Relaxed point defects in AgCd2GaSe2S2 (Cm)

Each is one defect in a periodic cell, named by the atoms that it adds and removes. Nearby atoms may have rearranged, and its site needn't be the most stable one. Unless it was free, the lattice is the bulk crystal's, which may come from another functional.

One S vacancy (Ag6Cd12Ga6S11Se12), relaxed in r2SCAN+rVV10:
47
Lattice="4.3397 -6.0694 6.5022 4.3397 6.0694 6.5022 -10.6486 -6.0694 6.4925" pbc="T T T"
Ga -1.714 -2.024 2.83
S -1.729 0 4.193
Se 1.99 -2.035 5.293
Se 1.993 2.034 5.292
Se -5.223 -4.081 5.462
Cd 0.426 0.001 5.549
Cd 0.349 -4.008 5.553
Ag -3.42 -4.668 7.497
S 4.41 -0.002 7.845
S 4.377 -4.119 7.912
S 4.38 4.114 7.912
S -3.048 -2.149 8.03
Se 0.395 -4.09 8.288
Se 0.464 0 8.278
Se -6.911 -6.069 8.434
Cd -1.319 -6.073 8.984
Cd -8.471 -8.073 9.249
Cd -8.473 -4.067 9.248
Ga 2.624 -4.051 9.332
Ga 2.684 -0.008 9.29
Ga -4.655 -6.073 9.411
Cd -0.826 -2.022 9.384
Cd -0.825 2.019 9.39
Ga -4.773 -2.041 9.481
S 2.604 -2.024 10.611
S 2.606 2.016 10.605
S -4.696 -8.103 10.83
S -4.695 -4.036 10.827
S -4.673 0.001 10.786
Se -1.116 -6.075 11.579
Se 6.237 0 11.799
Se -0.879 -2.002 11.959
Cd 4.691 -2.062 12.057
Cd -2.515 -8.143 12.245
Cd -2.513 -4.006 12.245
Cd -2.528 -0.009 12.202
Ag -6.239 -8.155 12.898
Ag -6.235 -3.986 12.896
Ag 1.148 -6.064 13.038
Ag 0.916 -1.392 13.993
S 1.298 -3.917 14.532
Se 4.738 -1.983 14.793
Se -2.612 -8.079 14.943
Se -2.61 -4.06 14.943
Cd -4.168 -6.069 15.763
Ga -0.43 -4.031 15.981
Ag -1.959 -6.07 19.265
